Relaxed structures: P63/mmc InSe(0001) on Fm-3m RbI(100)

9 cells of InSe(0001) on 5 of RbI(100), with [1-100] along [001]; the film is strained by +4.9% and +0.9% in the plane and −1.9% along its normal. The learned potential PET-MAD placed the film on the substrate, for up to three pairs of terminations. DFT then relaxed up to 6 Å on each side of the interface, with the rest of the substrate held and the rest of the film rigid, and the same atoms of each slab alone.

The interface (25 I, 54 In, 25 Rb and 54 Se atoms), relaxed in r2SCAN+rVV10:
158
Lattice="5.1726 5.1726 0 -15.5178 10.3452 0 0 0 53.76" pbc="T T F"
Rb 0.001 0.005 7.02
I -2.587 2.59 6.996
I 2.586 2.59 6.996
Rb -5.171 5.177 7.02
Rb 0.001 5.177 7.02
I -7.759 7.763 6.996
I -2.587 7.763 6.996
Rb -10.344 10.35 7.02
Rb -5.171 10.35 7.02
I -7.759 12.936 6.996
Rb -2.576 2.596 10.659
Rb 2.597 2.596 10.659
I -5.178 5.175 10.666
I -0.005 5.175 10.666
I 5.168 5.175 10.666
Rb -7.748 7.769 10.659
Rb -2.576 7.769 10.659
I -10.35 10.347 10.666
I -5.178 10.347 10.666
Rb -7.748 12.942 10.659
Rb 0 0 14.323
I -2.586 2.586 14.323
I 2.586 2.586 14.323
Rb -5.173 5.173 14.323
Rb 0 5.173 14.323
I -7.759 7.759 14.323
I -2.586 7.759 14.323
Rb -10.345 10.345 14.323
Rb -5.173 10.345 14.323
I -7.759 12.931 14.323
Rb -2.576 2.593 17.96
Rb 2.594 2.592 17.962
I -5.172 5.17 18.003
I 0.009 5.18 18
Rb -7.744 7.771 17.961
Rb -2.586 7.757 17.971
I -10.341 10.347 18.005
I -15.51 10.35 18.004
I -5.158 10.358 18
Rb -7.755 12.934 17.968
Rb 0.009 0.019 21.634
I -2.56 2.619 21.597
I 2.602 2.606 21.602
Rb -5.179 5.172 21.633
Rb 0.018 5.194 21.625
I -2.609 7.74 21.623
I -7.714 7.801 21.604
Rb -10.341 10.348 21.636
Rb -5.151 10.372 21.626
I -7.772 12.927 21.616
Se 0.626 1.959 24.966
Se -2.221 4.87 24.963
Se 1.778 5.973 24.971
Se -9.151 6.547 24.982
Se -5.096 7.719 24.951
Se -1.042 8.9 24.999
Se -11.976 9.482 24.996
Se -7.981 10.588 24.953
Se -10.82 13.48 24.974
In -1.689 2.533 26.149
In -7.421 8.269 26.142
In 2.355 3.66 26.154
In -4.526 5.427 26.201
In -0.523 6.556 26.186
In -3.394 9.411 26.173
In -14.311 10.008 26.193
In -10.272 11.166 26.201
In -6.29 12.302 26.166
In -7.419 8.277 28.95
In -1.674 2.532 28.954
In 2.353 3.677 28.956
In -4.538 5.412 28.982
In -0.52 6.558 28.974
In -3.394 9.426 28.967
In -14.312 10.006 28.978
In -10.286 11.158 28.982
In -6.272 12.303 28.963
Se 0.65 1.979 30.163
Se -2.223 4.853 30.163
Se 1.8 6.002 30.163
Se -9.12 6.577 30.163
Se -5.097 7.726 30.163
Se -1.074 8.876 30.163
Se -11.994 9.45 30.163
Se -7.971 10.6 30.163
Se -10.845 13.473 30.163
Se -1.678 2.525 33.258
Se 2.345 3.674 33.258
Se -4.551 5.398 33.258
Se -0.528 6.548 33.258
Se -7.425 8.272 33.258
Se -3.402 9.421 33.258
Se -14.322 9.996 33.258
Se -10.299 11.146 33.258
Se -6.276 12.295 33.258
In 0.643 1.97 34.461
In -2.231 4.844 34.461
In 1.792 5.993 34.461
In -9.128 6.568 34.461
In -5.105 7.718 34.461
In -1.082 8.867 34.461
In -12.002 9.442 34.461
In -7.978 10.591 34.461
In -10.852 13.465 34.461
In 0.641 1.978 37.26
In -2.233 4.851 37.26
In 1.79 6.001 37.26
In -9.13 6.575 37.26
In -5.107 7.725 37.26
In -1.083 8.874 37.26
In -12.003 9.449 37.26
In -7.98 10.598 37.26
In -10.854 13.472 37.26
Se -1.679 2.531 38.461
Se 2.344 3.68 38.461
Se -4.553 5.404 38.461
Se -0.529 6.554 38.461
Se -7.426 8.278 38.461
Se -3.403 9.428 38.461
Se -14.323 10.002 38.461
Se -10.3 11.152 38.461
Se -6.277 12.301 38.461
Se 0.65 1.984 41.558
Se -2.224 4.858 41.558
Se 1.799 6.007 41.558
Se -9.12 6.582 41.558
Se -5.097 7.732 41.558
Se -1.074 8.881 41.558
Se -11.994 9.456 41.558
Se -7.971 10.605 41.558
Se -10.845 13.479 41.558
In -1.67 2.539 42.759
In 2.353 3.688 42.759
In -4.544 5.413 42.759
In -0.521 6.562 42.759
In -7.418 8.286 42.759
In -3.395 9.436 42.759
In -14.315 10.011 42.759
In -10.291 11.16 42.759
In -6.268 12.309 42.759
In -1.668 2.527 45.552
In 2.355 3.676 45.552
In -4.542 5.401 45.552
In -0.518 6.55 45.552
In -7.415 8.274 45.552
In -3.392 9.424 45.552
In -14.312 9.999 45.552
In -10.289 11.148 45.552
In -6.266 12.297 45.552
Se 0.651 1.977 46.752
Se -2.222 4.851 46.752
Se 1.801 6.001 46.752
Se -9.119 6.575 46.752
Se -5.096 7.725 46.752
Se -1.073 8.874 46.752
Se -11.993 9.449 46.752
Se -7.97 10.598 46.752
Se -10.843 13.472 46.752

The strained slab of P63/mmc InSe(0001) alone (54 In and 54 Se atoms), relaxed in r2SCAN+rVV10:
108
Lattice="5.1726 5.1726 0 -15.5178 10.3452 0 0 0 35.84" pbc="T T F"
Se 0.659 1.984 7.026
Se -2.213 4.86 7.025
Se 1.807 6.007 7.025
Se -9.111 6.583 7.026
Se -5.087 7.733 7.026
Se -1.064 8.884 7.026
Se -11.985 9.457 7.026
Se -7.961 10.607 7.026
Se -10.836 13.479 7.025
In -1.66 2.539 8.23
In 2.362 3.688 8.229
In -4.532 5.413 8.229
In -0.51 6.564 8.229
In -7.407 8.287 8.229
In -3.384 9.436 8.23
In -14.304 10.01 8.229
In -10.281 11.16 8.229
In -6.257 12.31 8.23
In -1.671 2.538 11.028
In 2.351 3.687 11.028
In -4.544 5.411 11.028
In -0.521 6.561 11.029
In -7.419 8.286 11.028
In -3.395 9.435 11.028
In -14.315 10.009 11.028
In -10.292 11.158 11.028
In -6.269 12.309 11.028
Se 0.65 1.984 12.226
Se -2.223 4.858 12.226
Se 1.8 6.008 12.226
Se -9.12 6.582 12.226
Se -5.097 7.732 12.226
Se -1.074 8.881 12.226
Se -11.994 9.456 12.226
Se -7.971 10.606 12.226
Se -10.844 13.479 12.226
Se -1.678 2.53 15.321
Se 2.346 3.68 15.321
Se -4.551 5.404 15.321
Se -0.528 6.553 15.321
Se -7.425 8.278 15.321
Se -3.402 9.427 15.321
Se -14.322 10.002 15.321
Se -10.299 11.151 15.321
Se -6.276 12.301 15.321
In 0.643 1.976 16.524
In -2.231 4.849 16.524
In 1.792 5.999 16.524
In -9.128 6.574 16.524
In -5.105 7.723 16.524
In -1.081 8.873 16.524
In -12.002 9.447 16.524
In -7.978 10.597 16.524
In -10.852 13.47 16.524
In 0.641 1.983 19.323
In -2.233 4.857 19.323
In 1.79 6.006 19.323
In -9.13 6.581 19.323
In -5.106 7.731 19.323
In -1.083 8.88 19.323
In -12.003 9.455 19.323
In -7.98 10.604 19.323
In -10.854 13.478 19.323
Se -1.679 2.537 20.523
Se 2.344 3.686 20.523
Se -4.552 5.41 20.523
Se -0.529 6.56 20.523
Se -7.426 8.284 20.523
Se -3.403 9.433 20.523
Se -14.323 10.008 20.523
Se -10.3 11.158 20.523
Se -6.277 12.307 20.523
Se 0.65 1.99 23.62
Se -2.224 4.864 23.62
Se 1.8 6.013 23.62
Se -9.12 6.588 23.62
Se -5.097 7.737 23.62
Se -1.074 8.887 23.62
Se -11.994 9.462 23.62
Se -7.971 10.611 23.62
Se -10.845 13.485 23.62
In -1.67 2.545 24.822
In 2.353 3.694 24.822
In -4.544 5.418 24.822
In -0.521 6.568 24.822
In -7.418 8.292 24.822
In -3.395 9.441 24.822
In -14.314 10.016 24.822
In -10.291 11.166 24.822
In -6.268 12.315 24.822
In -1.668 2.533 27.615
In 2.355 3.682 27.615
In -4.541 5.406 27.615
In -0.518 6.556 27.615
In -7.415 8.28 27.615
In -3.392 9.43 27.615
In -14.312 10.004 27.615
In -10.289 11.154 27.615
In -6.266 12.303 27.615
Se 0.652 1.983 28.815
Se -2.222 4.857 28.815
Se 1.801 6.006 28.815
Se -9.119 6.581 28.815
Se -5.096 7.731 28.815
Se -1.073 8.88 28.815
Se -11.993 9.455 28.815
Se -7.97 10.604 28.815
Se -10.843 13.478 28.815
